Relaxed structures: P-3m1 MgBr2(0001) on F-43m BeTe(110)

13 cells of MgBr2(0001) on 7 of BeTe(110), with [5-4-10] along [1-11]; the film is strained by −0.7% and −3.5% in the plane and +1.7% along its normal. The learned potential PET-MAD placed the film on the substrate, for up to three pairs of terminations. DFT then relaxed up to 6 Å on each side of the interface, with the rest of the substrate held and the rest of the film rigid, and the same atoms of each slab alone.

The interface (70 Be, 78 Br, 39 Mg and 70 Te atoms), relaxed in r2SCAN+rVV10:
257
Lattice="-7.983 5.6448 0 -11.9745 -11.2897 0 0 0 51.2" pbc="T T F"
Te -11.969 -9.989 6.874
Te -15.961 -4.344 6.874
Te -11.969 -4.344 6.874
Te -7.978 -4.344 6.874
Te -11.969 1.301 6.874
Te -7.978 1.301 6.874
Te -3.986 1.301 6.874
Be -13.965 -8.877 7.515
Be -9.974 -8.877 7.515
Be -13.965 -3.232 7.515
Be -9.974 -3.232 7.515
Be -5.982 -3.232 7.515
Be -9.974 2.413 7.515
Be -5.982 2.413 7.515
Be -11.972 -11.277 8.955
Te -17.959 -7.053 9.038
Te -13.968 -7.053 9.038
Te -9.976 -7.053 9.038
Be -15.964 -5.632 8.955
Be -11.972 -5.632 8.955
Be -7.981 -5.632 8.955
Te -13.968 -1.408 9.038
Te -9.976 -1.408 9.038
Te -5.985 -1.408 9.038
Te -1.993 -1.408 9.038
Be -11.972 0.013 8.955
Be -7.981 0.013 8.955
Be -3.989 0.013 8.955
Te -11.973 -9.89 11.002
Be -13.968 -8.478 11.028
Be -9.977 -8.478 11.028
Te -15.964 -4.246 11.002
Te -11.973 -4.246 11.002
Te -7.981 -4.246 11.002
Be -13.968 -2.833 11.028
Be -9.977 -2.833 11.028
Be -5.985 -2.833 11.028
Te -11.973 1.399 11.002
Te -7.981 1.399 11.002
Te -3.99 1.399 11.002
Be -9.977 2.812 11.028
Be -5.985 2.812 11.028
Te -13.97 -7.056 12.998
Te -9.979 -7.056 12.998
Be -15.966 -5.645 12.998
Be -11.975 -5.645 12.998
Be -7.983 -5.645 12.998
Te -13.97 -1.411 12.998
Te -9.979 -1.411 12.998
Te -5.987 -1.411 12.998
Te -1.996 -1.411 12.998
Be -11.975 0 12.998
Be -7.983 0 12.998
Be -3.992 0 12.998
Be 0 0 12.998
Te -5.987 4.234 12.998
Te -11.975 -9.879 14.994
Be -13.97 -8.467 14.994
Be -9.979 -8.467 14.994
Te -15.966 -4.234 14.994
Te -11.975 -4.234 14.994
Te -7.983 -4.234 14.994
Be -13.97 -2.822 14.994
Be -9.979 -2.822 14.994
Be -5.987 -2.822 14.994
Te -11.975 1.411 14.994
Te -7.983 1.411 14.994
Te -3.992 1.411 14.994
Be -9.979 2.822 14.994
Be -5.987 2.822 14.994
Te -13.97 -7.056 16.99
Te -9.979 -7.056 16.99
Be -15.966 -5.645 16.99
Be -11.975 -5.645 16.99
Be -7.983 -5.645 16.99
Te -13.97 -1.411 16.99
Te -9.979 -1.411 16.99
Te -5.987 -1.411 16.99
Te -1.996 -1.411 16.99
Be -11.975 0 16.99
Be -7.983 0 16.99
Be -3.992 0 16.99
Be 0 0 16.99
Te -5.987 4.234 16.99
Te -11.975 -9.879 18.986
Be -13.97 -8.467 18.986
Be -9.979 -8.467 18.986
Te -15.966 -4.234 18.986
Te -11.975 -4.234 18.986
Te -7.983 -4.234 18.986
Be -13.97 -2.822 18.986
Be -9.979 -2.822 18.986
Be -5.987 -2.822 18.986
Te -11.975 1.411 18.986
Te -7.983 1.411 18.986
Te -3.992 1.411 18.986
Be -9.979 2.822 18.986
Be -5.987 2.822 18.986
Te -13.974 -7.07 20.988
Te -9.982 -7.069 20.987
Be -15.969 -5.654 20.961
Be -11.978 -5.655 20.959
Be -7.988 -5.654 20.958
Te -13.974 -1.422 20.984
Te -9.981 -1.421 20.983
Te -5.99 -1.421 20.984
Te -1.999 -1.423 20.987
Be -11.978 -0.008 20.958
Be -7.985 -0.007 20.96
Be -3.994 -0.007 20.962
Te -5.99 4.221 20.988
Be -7.986 5.638 20.962
Te -11.979 -9.872 22.964
Be -13.974 -8.459 23.026
Be -9.983 -8.459 23.022
Te -15.97 -4.225 22.958
Te -11.98 -4.225 22.954
Te -7.991 -4.227 22.953
Be -13.976 -2.813 23.015
Be -9.988 -2.815 23.012
Be -5.998 -2.816 23.013
Te -11.984 1.418 22.956
Te -7.99 1.416 22.962
Te -3.996 1.416 22.966
Be -9.987 2.827 23.018
Be -5.992 2.828 23.023
Be -15.964 -6.035 24.489
Be -11.974 -6.032 24.485
Be -7.99 -6.036 24.481
Be -11.987 -0.396 24.481
Be -7.998 -0.401 24.486
Be -4.003 -0.402 24.489
Be -7.987 5.248 24.49
Te -13.965 -7.158 25.103
Te -9.981 -7.159 25.1
Te -13.982 -1.519 25.095
Te -9.997 -1.527 25.094
Te -6.003 -1.531 25.095
Te -2.003 -1.526 25.097
Te -5.984 4.127 25.1
Br -13.823 -4.796 28.544
Br -10.132 -4.368 28.543
Br -15.38 -8.288 28.593
Br -11.691 -7.851 28.582
Br -7.988 -7.411 28.577
Br -17.508 -5.223 28.564
Br -6.445 -3.94 28.563
Br -12.266 -1.326 28.587
Br -8.573 -0.885 28.601
Br -4.896 -0.447 28.605
Br -1.225 -0.011 28.591
Br -10.751 2.135 28.586
Br -7.08 2.567 28.598
Mg -13.414 -9.141 30.125
Mg -9.726 -8.709 30.105
Mg -15.555 -6.105 30.089
Mg -11.87 -5.673 30.079
Mg -8.183 -5.243 30.088
Mg -14.016 -2.635 30.094
Mg -10.323 -2.206 30.101
Mg -6.635 -1.773 30.114
Mg -2.955 -1.335 30.119
Mg -12.48 0.834 30.112
Mg -8.8 1.271 30.134
Mg -5.12 1.71 30.138
Mg -7.26 4.749 30.108
Br -11.448 -10.018 31.64
Br -17.287 -7.401 31.642
Br -13.606 -6.965 31.628
Br -9.922 -6.54 31.622
Br -15.748 -3.942 31.623
Br -12.064 -3.516 31.618
Br -8.379 -3.086 31.628
Br -4.693 -2.647 31.643
Br -14.218 -0.473 31.63
Br -10.529 -0.045 31.648
Br -8.994 3.444 31.649
Br -6.842 0.392 31.66
Br -3.157 0.834 31.657
Br -15.309 -8.306 34.923
Br -11.624 -7.872 34.923
Br -7.94 -7.438 34.923
Br -17.458 -5.267 34.923
Br -13.774 -4.833 34.923
Br -10.089 -4.399 34.923
Br -6.405 -3.964 34.923
Br -12.238 -1.359 34.923
Br -8.554 -0.925 34.923
Br -4.87 -0.491 34.923
Br -1.185 -0.056 34.923
Br -10.703 2.115 34.923
Br -7.019 2.549 34.923
Mg -13.357 -9.177 36.449
Mg -9.673 -8.742 36.449
Mg -15.507 -6.137 36.449
Mg -11.822 -5.703 36.449
Mg -8.138 -5.269 36.449
Mg -13.972 -2.664 36.449
Mg -10.287 -2.229 36.449
Mg -6.603 -1.795 36.449
Mg -2.918 -1.361 36.449
Mg -12.436 0.81 36.449
Mg -8.752 1.244 36.449
Mg -5.067 1.679 36.449
Mg -7.217 4.718 36.449
Br -11.407 -10.049 37.974
Br -17.241 -7.444 37.974
Br -13.556 -7.01 37.974
Br -9.872 -6.575 37.974
Br -15.705 -3.97 37.974
Br -12.021 -3.536 37.974
Br -8.336 -3.102 37.974
Br -4.652 -2.668 37.974
Br -14.17 -0.497 37.974
Br -10.486 -0.062 37.974
Br -6.801 0.372 37.974
Br -3.117 0.806 37.974
Br -8.95 3.411 37.974
Br -15.288 -8.328 41.283
Br -11.603 -7.894 41.283
Br -7.919 -7.46 41.283
Br -17.437 -5.289 41.283
Br -13.752 -4.854 41.283
Br -10.068 -4.42 41.283
Br -6.384 -3.986 41.283
Br -12.217 -1.381 41.283
Br -8.533 -0.946 41.283
Br -4.848 -0.512 41.283
Br -1.164 -0.078 41.283
Br -10.682 2.093 41.283
Br -6.998 2.527 41.283
Mg -13.337 -9.2 42.809
Mg -9.653 -8.765 42.809
Mg -15.487 -6.16 42.809
Mg -11.802 -5.726 42.809
Mg -8.118 -5.292 42.809
Mg -13.951 -2.686 42.809
Mg -10.267 -2.252 42.809
Mg -6.582 -1.818 42.809
Mg -2.898 -1.384 42.809
Mg -12.416 0.787 42.809
Mg -8.732 1.222 42.809
Mg -5.047 1.656 42.809
Mg -7.196 4.695 42.809
Br -11.382 -10.073 44.343
Br -17.216 -7.468 44.343
Br -13.531 -7.034 44.343
Br -9.847 -6.599 44.343
Br -15.681 -3.994 44.343
Br -11.996 -3.56 44.343
Br -8.312 -3.126 44.343
Br -4.627 -2.692 44.343
Br -14.146 -0.52 44.343
Br -10.461 -0.086 44.343
Br -6.777 0.348 44.343
Br -3.092 0.782 44.343
Br -8.926 3.388 44.343

The strained slab of P-3m1 MgBr2(0001) alone (78 Br and 39 Mg atoms), relaxed in r2SCAN+rVV10:
117
Lattice="-7.983 5.6448 0 -11.9745 -11.2897 0 0 0 28.8" pbc="T T F"
Br -15.364 -8.284 6.514
Br -11.679 -7.85 6.513
Br -7.994 -7.415 6.515
Br -17.514 -5.244 6.514
Br -13.829 -4.81 6.514
Br -10.145 -4.375 6.514
Br -6.461 -3.941 6.514
Br -12.294 -1.335 6.515
Br -8.61 -0.899 6.516
Br -4.926 -0.468 6.514
Br -1.241 -0.034 6.514
Br -10.76 2.139 6.516
Br -7.074 2.572 6.514
Mg -13.412 -9.156 8.046
Mg -9.727 -8.722 8.046
Mg -15.561 -6.117 8.046
Mg -11.877 -5.683 8.046
Mg -8.193 -5.247 8.047
Mg -14.026 -2.642 8.048
Mg -10.342 -2.208 8.048
Mg -6.66 -1.773 8.047
Mg -2.975 -1.337 8.05
Mg -12.492 0.833 8.047
Mg -8.807 1.267 8.047
Mg -5.123 1.7 8.046
Mg -7.272 4.739 8.047
Br -11.458 -10.031 9.573
Br -17.291 -7.426 9.571
Br -13.607 -6.992 9.572
Br -9.923 -6.557 9.572
Br -15.756 -3.952 9.572
Br -12.072 -3.518 9.573
Br -8.388 -3.084 9.573
Br -4.705 -2.647 9.573
Br -14.222 -0.478 9.572
Br -10.537 -0.042 9.574
Br -6.852 0.391 9.573
Br -3.169 0.825 9.571
Br -9.002 3.431 9.573
Br -15.319 -8.312 12.867
Br -11.634 -7.878 12.867
Br -7.95 -7.443 12.867
Br -17.468 -5.272 12.867
Br -13.784 -4.838 12.867
Br -10.099 -4.404 12.867
Br -6.415 -3.97 12.867
Br -12.248 -1.364 12.867
Br -8.564 -0.93 12.867
Br -4.88 -0.496 12.867
Br -1.195 -0.062 12.867
Br -10.713 2.109 12.867
Br -7.029 2.544 12.867
Mg -13.368 -9.182 14.393
Mg -9.683 -8.748 14.393
Mg -15.517 -6.142 14.393
Mg -11.832 -5.708 14.393
Mg -8.148 -5.274 14.393
Mg -13.982 -2.669 14.393
Mg -10.297 -2.234 14.393
Mg -6.613 -1.8 14.393
Mg -2.928 -1.366 14.393
Mg -12.447 0.805 14.393
Mg -8.762 1.239 14.393
Mg -5.078 1.673 14.393
Mg -7.227 4.713 14.393
Br -11.417 -10.055 15.918
Br -17.251 -7.449 15.918
Br -13.566 -7.015 15.918
Br -9.882 -6.581 15.918
Br -15.716 -3.975 15.918
Br -12.031 -3.541 15.918
Br -8.347 -3.107 15.918
Br -4.662 -2.673 15.918
Br -14.18 -0.502 15.918
Br -10.496 -0.067 15.918
Br -6.811 0.367 15.918
Br -3.127 0.801 15.918
Br -8.961 3.406 15.918
Br -15.298 -8.333 19.227
Br -11.613 -7.899 19.227
Br -7.929 -7.465 19.227
Br -17.447 -5.294 19.227
Br -13.763 -4.86 19.227
Br -10.078 -4.425 19.227
Br -6.394 -3.991 19.227
Br -12.227 -1.386 19.227
Br -8.543 -0.952 19.227
Br -4.859 -0.517 19.227
Br -1.174 -0.083 19.227
Br -10.692 2.088 19.227
Br -7.008 2.522 19.227
Mg -13.347 -9.205 20.754
Mg -9.663 -8.771 20.754
Mg -15.497 -6.165 20.754
Mg -11.812 -5.731 20.754
Mg -8.128 -5.297 20.754
Mg -13.961 -2.692 20.754
Mg -10.277 -2.257 20.754
Mg -6.593 -1.823 20.754
Mg -2.908 -1.389 20.754
Mg -12.426 0.782 20.754
Mg -8.742 1.216 20.754
Mg -5.057 1.651 20.754
Mg -7.207 4.69 20.754
Br -11.392 -10.078 22.287
Br -17.226 -7.473 22.287
Br -13.542 -7.039 22.287
Br -9.857 -6.605 22.287
Br -15.691 -3.999 22.287
Br -12.006 -3.565 22.287
Br -8.322 -3.131 22.287
Br -4.638 -2.697 22.287
Br -14.156 -0.526 22.287
Br -10.471 -0.091 22.287
Br -6.787 0.343 22.287
Br -3.102 0.777 22.287
Br -8.936 3.382 22.287
